Relaxed crystal structures

ZnIn2SnO6 (P-3m1), relaxed in r2SCAN+rVV10:
{"group": "P-3m1", "cell": {"a": 3.269, "c": 12.85}, "sites": [["Zn", "1a", 0, 0, 0], ["In", "2d", "1/3", "2/3", 0.2037], ["Sn", "1b", 0, 0, 0.5], ["O", "2c", 0, 0, 0.2648], ["O", "2d", "1/3", "2/3", 0.4274], ["O", "2d", "1/3", "2/3", 0.9118]]}

ZnIn2SnO6 (Pna21), relaxed in r2SCAN+rVV10:
{"group": "Pna2_1", "cell": {"a": 5.511, "b": 9.2, "c": 9.85}, "sites": [["In", "4a", 0.1777, 0.1491, 0.5807], ["Sn", "4a", 0.6766, 0.0306, 0.8032], ["Zn", "4a", 0.1926, 0.1565, -0.0093], ["In", "4a", 0.8201, 0.1617, 0.2972], ["O", "4a", 0.9695, 0.3326, 0.4224], ["O", "4a", 0.5212, 0.4923, 0.4275], ["O", "4a", 0.6355, 0.9994, 0.1991], ["O", "4a", 0.1665, 0.1486, 0.194], ["O", "4a", 0.8355, 0.1677, 0.6713], ["O", "4a", 0.5263, 0.1673, 0.9351]]}

ZnIn2SnO6 (Pcca), relaxed in r2SCAN+rVV10:
{"group": "Pcca", "cell": {"a": 9.941, "b": 9.969, "c": 9.912}, "sites": [["Sn", "4a", 0, 0, 0], ["Zn", "4b", 0, 0.5, 0], ["Zn", "4d", 0.25, 0, 0.7824], ["Sn", "4e", 0.25, 0.5, 0.7124], ["In", "8f", 0.2168, 0.7507, 0.0001], ["In", "4c", 0, 0.7866, 0.25], ["In", "4c", 0, 0.2865, 0.25], ["O", "8f", 0.9095, 0.1303, 0.1358], ["O", "8f", 0.1377, 0.9132, 0.1328], ["O", "8f", 0.1297, 0.1355, 0.9101], ["O", "8f", 0.3989, 0.6309, 0.6452], ["O", "8f", 0.645, 0.4069, 0.6364], ["O", "8f", 0.6313, 0.6311, 0.4083]]}

ZnIn2SnO6 (Pcca), relaxed in r2SCAN+rVV10:
{"group": "Pcca", "cell": {"a": 9.934, "b": 9.94, "c": 9.942}, "sites": [["Sn", "8f", 0.2498, 0.2496, 0.2514], ["In", "8f", 0.4647, 0.2503, -0.0005], ["Zn", "4d", 0.25, 0, 0.4684], ["In", "4e", 0.25, 0.5, 0.0386], ["Zn", "4c", 0, 0.4673, 0.25], ["In", "4c", 0, 0.9658, 0.25], ["O", "8f", 0.3879, 0.382, 0.1636], ["O", "8f", 0.3803, 0.1591, 0.3873], ["O", "8f", 0.1606, 0.3864, 0.3819], ["O", "8f", 0.8847, 0.8818, 0.6584], ["O", "8f", 0.8821, 0.6591, 0.8826], ["O", "8f", 0.6625, 0.8872, 0.8822]]}

ZnIn2SnO6 (R3), relaxed in r2SCAN+rVV10:
{"group": "R3", "cell": {"a": 5.378, "c": 114.01}, "sites": [["In", "3a", 0, 0, 0.0077], ["In", "3a", 0, 0, 0.3466], ["In", "3a", 0, 0, 0.6959], ["In", "3a", 0, 0, 0.0351], ["In", "3a", 0, 0, 0.3843], ["In", "3a", 0, 0, 0.7234], ["In", "3a", 0, 0, 0.0727], ["In", "3a", 0, 0, 0.4118], ["In", "3a", 0, 0, 0.761], ["In", "3a", 0, 0, 0.1001], ["In", "3a", 0, 0, 0.4495], ["In", "3a", 0, 0, 0.7885], ["In", "3a", 0, 0, 0.1379], ["In", "3a", 0, 0, 0.4769], ["In", "3a", 0, 0, 0.8256], ["In", "3a", 0, 0, 0.1657], ["Zn", "3a", 0, 0, 0.5123], ["Zn", "3a", 0, 0, 0.1993], ["Zn", "3a", 0, 0, 0.8859], ["Zn", "3a", 0, 0, 0.5725], ["Zn", "3a", 0, 0, 0.2591], ["Zn", "3a", 0, 0, 0.9457], ["Zn", "3a", 0, 0, 0.6322], ["Zn", "3a", 0, 0, 0.3198], ["Sn", "3a", 0, 0, 0.8525], ["Sn", "3a", 0, 0, 0.5389], ["Sn", "3a", 0, 0, 0.2256], ["Sn", "3a", 0, 0, 0.9123], ["Sn", "3a", 0, 0, 0.5989], ["Sn", "3a", 0, 0, 0.2855], ["Sn", "3a", 0, 0, 0.9721], ["Sn", "3a", 0, 0, 0.6585], ["O", "9b", 0.7016, -0.0035, 0.0216], ["O", "9b", 0.2963, -0.0006, 0.7098], ["O", "9b", 0.7025, -0.0009, 0.3982], ["O", "9b", 0.2966, -0.001, 0.0866], ["O", "9b", 0.7024, -0.0008, 0.7749], ["O", "9b", 0.2968, -0.0015, 0.4633], ["O", "9b", 0.7028, -0.0045, 0.1518], ["O", "9b", 0.2956, 0.0054, 0.84], ["O", "9b", 0.6924, 0.9911, 0.527], ["O", "9b", 0.2969, 0.9884, 0.2136], ["O", "9b", 0.6919, 0.9885, 0.9003], ["O", "9b", 0.2967, 0.9886, 0.5869], ["O", "9b", 0.692, 0.9884, 0.2735], ["O", "9b", 0.2967, 0.9894, 0.9601], ["O", "9b", 0.6905, 0.9905, 0.6468], ["O", "9b", 0.2968, 0.982, 0.3336]]}

ZnIn2SnO6 (Pna21), relaxed in r2SCAN+rVV10:
{"group": "Pna2_1", "cell": {"a": 10.728, "b": 8.95, "c": 5.135}, "sites": [["Zn", "4a", 0.2011, 0.0582, 0], ["In", "4a", 0.1042, 0.8677, 0.4612], ["In", "4a", 0.1129, 0.5493, 0.9479], ["Sn", "4a", 0.128, 0.2476, 0.4569], ["O", "4a", 0.0274, 0.7297, 0.1799], ["O", "4a", 0.0494, 0.4055, 0.2341], ["O", "4a", 0.0497, 0.0794, 0.2161], ["O", "4a", 0.2031, 0.0614, 0.6367], ["O", "4a", 0.2142, 0.7206, 0.7073], ["O", "4a", 0.2222, 0.3942, 0.7007]]}

MgIn2SnO6 (Pcca), relaxed in r2SCAN+rVV10:
{"group": "Pcca", "cell": {"a": 9.934, "b": 9.951, "c": 9.899}, "sites": [["Sn", "4a", 0, 0, 0], ["Mg", "4b", 0, 0.5, 0], ["Mg", "4d", 0.25, 0, 0.7845], ["Sn", "4e", 0.25, 0.5, 0.7127], ["In", "8f", 0.2162, 0.7507, 0.0006], ["In", "4c", 0, 0.7863, 0.25], ["In", "4c", 0, 0.2864, 0.25], ["O", "8f", 0.9081, 0.1298, 0.1372], ["O", "8f", 0.1376, 0.9135, 0.133], ["O", "8f", 0.1309, 0.1344, 0.9096], ["O", "8f", 0.4013, 0.6293, 0.6438], ["O", "8f", 0.6433, 0.4093, 0.6352], ["O", "8f", 0.6324, 0.6322, 0.4076]]}

MgIn2SnO6 (Pna21), relaxed in r2SCAN+rVV10:
{"group": "Pna2_1", "cell": {"a": 10.717, "b": 8.952, "c": 5.155}, "sites": [["Mg", "4a", 0.2015, 0.0573, 0], ["In", "4a", 0.1054, 0.8678, 0.4581], ["In", "4a", 0.1132, 0.5493, 0.9441], ["Sn", "4a", 0.1274, 0.2462, 0.4531], ["O", "4a", 0.0284, 0.731, 0.1752], ["O", "4a", 0.051, 0.4078, 0.2351], ["O", "4a", 0.0493, 0.0804, 0.2092], ["O", "4a", 0.2029, 0.0615, 0.6324], ["O", "4a", 0.2146, 0.7192, 0.7003], ["O", "4a", 0.2215, 0.3935, 0.6952]]}
